Relaxed point defects in BiTaO4 (Pnna)

Each is one defect in a periodic cell, named by the atoms that it adds and removes. Nearby atoms may have rearranged, and its site needn't be the most stable one. Unless it was free, the lattice is the bulk crystal's, which may come from another functional.

One Bi vacancy (Bi15O64Ta16, net moment 1 μB), relaxed in r2SCAN:
95
Lattice="-11.3192 0 0 16.9787 0 9.9692 0 11.8009 0" pbc="T T T"
O -0.631 3.219 0.03
O -3.537 3.568 0.005
O -4.949 8.228 0.006
O -7.834 8.481 0.045
O -7.887 1.266 0.371
O -2.34 1.067 0.52
O -0.675 10.564 0.468
O -6.172 10.713 0.536
Bi -4.237 0.023 1.201
Ta -7.728 2.921 1.228
Ta -0.763 8.853 1.246
Ta -2.029 2.853 1.291
Ta -6.471 8.915 1.305
Bi -4.247 5.882 1.41
Bi 1.424 5.885 1.408
O -2.308 4.708 1.999
O 3.328 4.799 2.019
O -0.512 6.976 2.009
O -6.179 7.063 2.008
O -6.45 2.348 2.518
O -3.649 2.292 2.454
O 2.081 2.407 2.509
O 0.746 9.365 2.504
O -4.854 9.463 2.479
O -2.046 9.382 2.56
O -0.851 2.309 2.664
O 3.668 9.468 2.667
O 0.499 4.722 2.953
O -5.158 4.751 2.951
O -3.351 7.003 2.973
O 2.335 7.052 2.962
Bi -1.409 5.862 3.559
Bi 4.235 5.905 3.564
Ta -3.588 8.841 3.747
Ta -4.906 2.937 3.75
Ta 0.815 2.933 3.759
Ta 2.007 8.842 3.766
Bi 4.139 0.006 3.853
Bi -1.334 11.798 3.87
O 6.124 1.128 4.496
O -3.307 10.63 4.523
O 0.503 1.139 4.587
O 2.309 10.635 4.591
O -0.76 3.605 5.048
O 4.868 3.567 4.988
O 7.697 3.552 5.024
O -2.075 8.169 5.028
O 0.776 8.173 5.05
O 6.442 8.175 5.045
O 2.038 3.586 5.065
O 3.569 8.176 5.059
O 9.001 1.144 5.405
O -0.485 10.62 5.45
O 5.137 10.626 5.361
O 3.313 1.143 5.476
Bi 7.068 0.001 6.039
Bi 1.404 11.785 6.134
Ta 9.278 2.927 6.23
Ta 4.863 8.884 6.209
Ta 3.616 2.946 6.28
Bi 1.408 5.887 6.325
Bi 7.075 6.004 6.279
Ta 10.522 8.827 6.269
O 8.944 4.723 7.063
O 3.323 4.758 7.056
O 10.84 7.027 7.06
O 5.192 7.073 7.064
O 6.46 9.525 7.42
O 12.13 9.468 7.446
O 7.679 2.24 7.475
O 2.032 2.318 7.47
O 4.923 2.305 7.533
O 9.27 9.485 7.542
O 10.504 2.283 7.564
O 3.665 9.55 7.576
O 11.813 4.749 7.911
O 6.19 4.81 7.886
O 2.343 7.061 7.886
O 7.973 7.062 7.879
Ta 6.465 3.136 8.613
Bi 9.953 5.774 8.586
Bi 4.162 6.045 8.592
Ta 7.674 8.775 8.663
Ta 12.128 2.967 8.768
Ta 13.321 8.827 8.768
Bi 9.989 0.138 8.897
Bi 4.157 11.579 8.876
O 6.848 0.022 9.049
O 7.74 10.901 9.347
O 13.593 10.633 9.548
O 11.859 1.174 9.581
O 7.724 3.634 9.949
O 14.89 8.124 9.945
O 6.399 8.196 9.941
O 10.578 3.682 9.958
